Relaxed structures: C2/c Nb2O5(111) on C2/c YNbO4(010)

1 cell of Nb2O5(111) on 2 of YNbO4(010), with [1-10] along [100]; the film is strained by +3.6% and +2.5% in the plane and −2.3% along its normal. The learned potential PET-MAD placed the film on the substrate, for up to three pairs of terminations. DFT then relaxed up to 6 Å on each side of the interface, with the rest of the substrate held and the rest of the film rigid, and the same atoms of each slab alone.

The interface (40 Nb, 124 O and 16 Y atoms), relaxed in r2SCAN+rVV10:
180
Lattice="-4.6716 5.2699 0 -5.4743 -5.2699 0 0 0 56" pbc="T T F"
O -5.322 -1.086 7.547
O -7.354 1.097 7.545
O -2.281 1.097 7.545
O -4.921 4.184 7.547
Y -4.005 -2.634 8.536
Y -3.603 2.636 8.536
Nb -6.341 0.003 8.601
Nb -1.268 0.003 8.601
O -5.515 -4.006 9.428
O -7.563 -1.265 9.422
O -2.49 -1.265 9.422
O -5.114 1.264 9.428
O -4.974 -1.314 10.234
O -7.705 1.314 10.234
O -2.632 1.314 10.234
O -4.572 3.956 10.234
Nb -8.878 0.001 11.009
Nb -3.805 0.001 11.009
Y -6.54 -2.634 11.258
Y -6.139 2.635 11.258
O -5.413 -4.426 12.134
O -7.67 -0.844 12.131
O -2.597 -0.844 12.131
O -5.012 0.844 12.134
O -5.2 -1.791 13.017
O -7.483 1.791 13.017
O -2.41 1.791 13.017
O -4.798 3.478 13.017
Y -6.341 0 13.916
Y -1.268 0 13.916
Nb -4.005 -2.635 14.157
Nb -3.604 2.635 14.157
O -5.166 -3.93 14.977
O -7.918 -1.34 14.977
O -2.845 -1.34 14.977
O -4.765 1.34 14.977
O -5.381 -1.339 15.671
O -7.301 1.339 15.671
O -2.228 1.339 15.671
O -4.98 3.93 15.671
Nb -6.542 -2.635 16.491
Nb -6.141 2.635 16.491
Y -8.878 0 16.733
Y -3.805 0 16.733
O -5.348 -3.479 17.631
O -7.736 -1.791 17.631
O -2.663 -1.791 17.631
O -4.946 1.791 17.631
O -5.147 -0.844 18.481
O -7.536 0.844 18.481
O -2.463 0.844 18.481
O -4.745 4.426 18.481
Y -4.005 -2.635 19.379
Y -3.604 2.635 19.379
Nb -6.341 0 19.62
Nb -1.268 0 19.62
O -5.582 -3.975 20.44
O -7.502 -1.295 20.44
O -2.429 -1.296 20.44
O -5.181 1.296 20.44
O -4.965 -1.295 21.135
O -7.717 1.295 21.135
O -2.644 1.296 21.135
O -4.564 3.974 21.135
Nb -8.878 0 21.955
Nb -3.805 0 21.955
Y -6.542 -2.635 22.196
Y -6.141 2.635 22.196
O -5.401 -4.426 23.094
O -7.683 -0.844 23.094
O -2.61 -0.844 23.094
O -4.999 0.844 23.094
O -5.186 -1.8 23.926
O -7.49 1.787 23.93
O -2.391 1.787 24.002
O -4.798 3.507 23.973
Y -6.338 -0.013 24.83
Y -1.276 0.003 24.867
Nb -4.003 -2.641 25.081
Nb -3.612 2.65 25.104
O -4.761 1.33 25.845
O -5.238 -3.891 25.904
O -7.885 -1.358 25.924
O -2.774 -1.389 25.877
O -5.294 -1.275 26.545
O -7.386 1.262 26.556
O -4.884 3.852 26.724
O -2.248 1.341 26.8
Nb -6.603 -2.438 27.388
Nb -6.041 2.386 27.365
Y -3.607 -0.25 27.75
Y -9.088 0.172 27.732
O -5.389 -3.12 28.494
O -2.482 -2.038 28.475
O -5.149 1.193 28.487
O -7.479 -1.211 28.612
O -0.145 -0.054 29.667
O -3.009 2.091 29.868
O -3.616 -0.586 30.156
Nb -7.329 -1.607 30.647
Nb -4.512 1.206 30.604
O -6.148 -0.219 30.721
O -5.793 2.639 30.661
O -3.856 -3.478 30.902
Nb -2.83 -2.038 31.251
Nb -5.494 -4.832 31.391
O -6.311 -2.915 31.642
O -8.747 -0.939 31.622
O -1.613 -0.285 32.163
O -3.873 1.201 32.295
O -4.061 -1.452 32.847
O -6.581 2.336 33.005
O -4.748 -4.252 33.394
Nb -5.601 -2.322 33.672
O -6.913 -0.928 33.691
Nb -2.93 0.344 33.827
O -1.776 1.682 34.129
O -4.22 3.573 34.233
Nb -8.577 -0.351 34.573
O -4.549 0.861 34.716
Nb -5.898 2.275 34.659
O -2.052 -1.038 34.942
O -4.995 -2.293 35.363
O -7.449 1.46 35.471
O -5.242 -4.925 36.103
O -7.699 -1.169 36.216
O -5.172 2.847 36.637
Nb -1.36 -0.446 36.869
O -2.684 0.93 36.929
Nb -4.122 -3.109 36.985
O -3.007 -1.77 37.351
O -5.462 0.134 37.457
Nb -4.343 1.471 37.821
O -5.783 -2.571 37.877
Nb -7.105 -1.192 37.937
O -7.972 0.786 38.171
O -0.769 -0.469 38.592
O -3.224 3.285 38.699
O -5.688 2.17 39.332
O -3.474 0.656 39.444
O -6.421 -0.598 39.866
Nb -7.28 1.379 40.098
O -3.933 -2.515 40.157
Nb -4.568 3.986 40.214
O -8.927 0.054 40.579
O -6.711 -3.311 40.686
Nb -5.591 -1.974 41.05
O -1.557 -0.746 41.106
Nb -2.879 0.632 41.166
O -3.747 2.611 41.399
O -6.69 1.356 41.82
O -4.472 -0.16 41.928
O -6.937 -1.275 42.56
O -4.723 -2.789 42.672
O -2.195 1.227 43.094
Nb -3.063 3.232 43.371
Nb -5.795 0.541 43.466
O -4.349 4.625 43.459
O -4.677 1.901 43.807
O -2.401 -1.444 43.966
Nb -1.364 -0.039 44.301
Nb -4.11 -2.75 44.354
O -7.43 1.125 44.379
O -4.948 -0.832 44.582
O -7.87 -2.113 45.072
O -5.611 -3.579 45.188
O -2.568 0.582 45.856
O -4.969 4.33 45.978
O -3.295 -2.152 46.33
O -5.542 1.165 46.584
Nb -4.176 -0.269 46.71
Nb -7.003 -2.849 46.772
O -5.789 -1.555 47.063
Nb -6.917 2.027 47.446
O -2.986 3.236 47.703
Nb -4.509 4.535 47.658
O -6.185 -4.298 47.854
O -8.079 0.782 48.034
O -3.707 -0.141 48.349
O -5.806 3.325 48.433

The strained slab of C2/c Nb2O5(111) alone (24 Nb and 60 O atoms), relaxed in r2SCAN+rVV10:
84
Lattice="-4.6716 5.2699 0 -5.4743 -5.2699 0 0 0 32" pbc="T T F"
O -3.107 2.128 6.593
O -0.519 0.351 6.673
O -6.33 -0.602 7.015
O -3.531 -0.78 7.175
O -5.921 2.244 7.33
Nb -4.402 0.924 7.36
Nb -7.482 -1.852 7.593
O -3.929 -3.522 7.968
Nb -2.708 -2.227 8.247
Nb -5.536 -4.814 8.316
O -8.854 -0.978 8.459
O -6.413 -2.932 8.712
O -3.933 1.148 9.041
O -1.681 -0.39 9.164
O -4.104 -1.489 9.839
O -6.517 2.301 9.948
O -4.765 -4.251 10.447
O -6.956 -0.935 10.637
Nb -5.603 -2.326 10.66
Nb -2.882 0.231 10.72
O -1.843 1.634 11.065
O -4.239 3.553 11.215
Nb -8.593 -0.354 11.55
O -4.566 0.83 11.569
Nb -5.855 2.226 11.65
O -2.051 -1.04 11.927
O -4.994 -2.294 12.348
O -7.449 1.459 12.455
O -5.241 -4.926 13.088
O -7.699 -1.17 13.2
O -5.171 2.846 13.622
Nb -1.359 -0.447 13.854
O -2.684 0.929 13.913
Nb -4.121 -3.11 13.97
O -3.007 -1.771 14.335
O -5.462 0.133 14.442
Nb -4.342 1.47 14.806
O -5.782 -2.572 14.862
Nb -7.105 -1.193 14.922
O -7.972 0.785 15.155
O -0.769 -0.47 15.576
O -3.223 3.284 15.684
O -5.687 2.169 16.316
O -3.473 0.655 16.428
O -6.42 -0.599 16.85
O -3.932 -2.516 17.142
Nb -7.279 1.378 17.082
Nb -4.567 3.985 17.198
O -8.927 0.053 17.563
O -6.711 -3.312 17.67
Nb -5.591 -1.975 18.034
O -1.557 -0.747 18.09
Nb -2.879 0.631 18.15
O -3.746 2.61 18.383
O -6.689 1.355 18.804
O -4.472 -0.161 18.912
O -6.936 -1.276 19.544
O -4.722 -2.79 19.657
O -2.195 1.226 20.078
Nb -3.062 3.231 20.355
O -4.349 4.624 20.444
Nb -5.794 0.54 20.45
O -4.676 1.9 20.791
O -2.401 -1.446 20.951
Nb -4.11 -2.751 21.338
Nb -1.363 -0.04 21.285
O -7.429 1.124 21.364
O -4.948 -0.833 21.567
O -7.87 -2.114 22.057
O -5.61 -3.58 22.172
O -2.568 0.581 22.84
O -4.968 4.329 22.963
O -3.294 -2.153 23.314
O -5.541 1.164 23.569
Nb -4.175 -0.27 23.695
Nb -7.003 -2.85 23.757
O -5.789 -1.556 24.048
Nb -6.916 2.026 24.431
Nb -4.508 4.534 24.643
O -2.985 3.236 24.687
O -6.184 -4.299 24.839
O -8.079 0.781 25.018
O -3.706 -0.142 25.333
O -5.805 3.324 25.417
